Relaxed structures: R-3m Sb(0001) on Fm-3m DyH2(111)

3 cells of Sb(0001) on 4 of DyH2(111), with [1-100] along [10-1]; the film is strained by −2.5% and −2.5% in the plane and +3.4% along its normal. The learned potential PET-MAD placed the film on the substrate, for up to three pairs of terminations. DFT then relaxed up to 6 Å on each side of the interface, with the rest of the substrate held and the rest of the film rigid, and the same atoms of each slab alone.

The interface (Dy16H32Sb24), relaxed in r2SCAN+rVV10:
72
Lattice="7.309 0 0 -3.6545 6.3298 0 0 0 40.32" pbc="T T F"
H -0.006 2.114 7.207
H 3.648 2.114 7.207
H -1.833 5.279 7.207
H 1.821 5.279 7.207
Dy 1.82 3.162 8.138
Dy 5.474 3.162 8.138
Dy -0.007 6.326 8.138
Dy 3.647 6.326 8.138
H 1.816 1.052 8.818
H 5.47 1.052 8.818
H -0.012 4.217 8.818
H 3.643 4.217 8.818
H 1.819 3.164 10.327
H 5.473 3.164 10.327
H -0.008 6.329 10.327
H 3.646 6.329 10.327
Dy 1.821 1.052 11.106
Dy 5.475 1.052 11.106
Dy -0.007 4.216 11.106
Dy 3.648 4.216 11.106
H -0.008 2.109 11.854
H 3.646 2.109 11.854
H -1.835 5.274 11.854
H 1.819 5.274 11.854
H 5.476 1.041 13.34
H 0.005 4.226 13.34
H 3.639 4.225 13.338
H 1.822 1.054 13.352
Dy -0.025 2.119 14.051
Dy 3.668 2.123 14.051
Dy -1.831 5.251 14.052
Dy 1.824 5.273 14.08
H 5.478 3.163 14.803
H 7.305 0.005 14.876
H 1.826 3.161 14.878
H -0.007 6.326 14.877
H -0.04 2.13 16.313
H 3.687 2.133 16.314
H -1.828 5.234 16.314
H 1.822 5.275 16.323
H 1.824 1.056 16.406
Dy 5.479 3.166 17.014
Dy 3.655 0.011 17.092
Dy 1.815 3.163 17.094
Dy 3.656 6.322 17.093
H 5.482 1.064 17.602
H -0.012 4.222 17.607
H 3.656 4.212 17.61
Sb 1.827 1.055 19.472
Sb 1.831 5.288 19.92
Sb -1.819 3.164 20.059
Sb 0.677 3.12 21.439
Sb -3.022 5.35 21.439
Sb 4.213 1.042 21.468
Sb 6.673 1.077 23.71
Sb 3.092 3.208 23.716
Sb -0.578 5.249 23.72
Sb 1.848 1.068 25.307
Sb -1.807 3.178 25.307
Sb 1.848 5.288 25.307
Sb 4.283 1.067 27.642
Sb 0.629 3.177 27.642
Sb -3.026 5.287 27.642
Sb -0.592 1.066 29.192
Sb 3.063 3.176 29.192
Sb -0.592 5.286 29.192
Sb 1.849 1.069 31.6
Sb -1.805 3.178 31.6
Sb 1.849 5.288 31.6
Sb 4.283 1.066 33.156
Sb 0.629 3.176 33.156
Sb -3.026 5.286 33.156

The strained slab of R-3m Sb(0001) alone (Sb24), relaxed in r2SCAN+rVV10:
24
Lattice="7.309 0 0 -3.6545 6.3298 0 0 0 26.88" pbc="T T F"
Sb 1.835 1.066 6.768
Sb -1.821 3.176 6.767
Sb 1.836 5.286 6.766
Sb 4.273 1.067 8.319
Sb 0.617 3.178 8.319
Sb -3.037 5.288 8.32
Sb -0.6 1.066 10.719
Sb 3.053 3.175 10.718
Sb -0.601 5.285 10.719
Sb 1.836 1.068 12.264
Sb -1.819 3.178 12.264
Sb 1.836 5.288 12.264
Sb 4.271 1.067 14.6
Sb 0.617 3.177 14.6
Sb -3.038 5.287 14.6
Sb -0.603 1.066 16.15
Sb 3.051 3.176 16.15
Sb -0.603 5.286 16.15
Sb 1.838 1.069 18.558
Sb -1.817 3.178 18.558
Sb 1.838 5.288 18.558
Sb 4.271 1.066 20.114
Sb 0.617 3.176 20.114
Sb -3.038 5.285 20.114
